Relaxed structures from a DFT study of the etch step NF3(g) → 3 F (each on 3 Ti) + N (on 3 Ti) (NF3 breaking its N-F bond) on bare Ti(0001)

They can include metastable forms and reference structures, such as a clean host or a free molecule. Learned potentials proposed many of the starting structures, and made any amorphous part.

A slab (F3NTi64, net moment 0.6 μB), relaxed in r2SCAN+rVV10 with the first 32 atoms held:
68
Lattice="11.7103 0 0 -5.8552 10.1414 0 0 0 25" pbc="T T F"
Ti 0 1.69 6
Ti 2.928 1.69 6
Ti 5.855 1.69 6
Ti 8.783 1.69 6
Ti -1.464 4.226 6
Ti 1.464 4.226 6
Ti 4.391 4.226 6
Ti 7.319 4.226 6
Ti -2.928 6.761 6
Ti 0 6.761 6
Ti 2.928 6.761 6
Ti 5.855 6.761 6
Ti -4.391 9.296 6
Ti -1.464 9.296 6
Ti 1.464 9.296 6
Ti 4.391 9.296 6
Ti 1.464 0.845 8.313
Ti 4.391 0.845 8.313
Ti 7.319 0.845 8.313
Ti 10.246 0.845 8.313
Ti 0 3.381 8.313
Ti 2.928 3.381 8.313
Ti 5.855 3.381 8.313
Ti 8.783 3.381 8.313
Ti -1.464 5.916 8.313
Ti 1.464 5.916 8.313
Ti 4.391 5.916 8.313
Ti 7.319 5.916 8.313
Ti -2.928 8.451 8.313
Ti 0 8.451 8.313
Ti 2.928 8.451 8.313
Ti 5.855 8.451 8.313
Ti 0.042 1.665 10.786
Ti 2.884 1.666 10.785
Ti 5.85 1.705 10.764
Ti 8.788 1.704 10.764
Ti -1.474 4.214 10.764
Ti 4.402 4.213 10.764
Ti 7.319 4.225 10.783
Ti 1.464 4.255 10.754
Ti -2.942 6.759 10.764
Ti 0.005 6.762 10.775
Ti 2.924 6.762 10.776
Ti 5.87 6.758 10.764
Ti -4.39 9.345 10.786
Ti -1.44 9.281 10.755
Ti 1.463 9.292 10.775
Ti 4.366 9.283 10.755
Ti 4.387 0.842 12.939
Ti 10.251 0.841 12.942
Ti 0.006 3.378 12.94
Ti 2.923 3.379 12.94
Ti -2.928 8.456 12.941
Ti 5.854 8.457 12.94
Ti 7.319 0.847 12.956
Ti 5.854 3.379 12.982
Ti 8.784 3.379 12.983
Ti -1.466 5.915 12.956
Ti 1.464 5.919 12.984
Ti 4.394 5.914 12.956
Ti 7.32 5.917 12.982
Ti 0.003 8.449 12.983
Ti 2.923 8.449 12.983
Ti 1.464 0.845 13.123
N 1.48 0.848 15.545
F 0.403 1.458 16.173
F 2.551 1.479 16.164
F -4.36 9.75 16.171
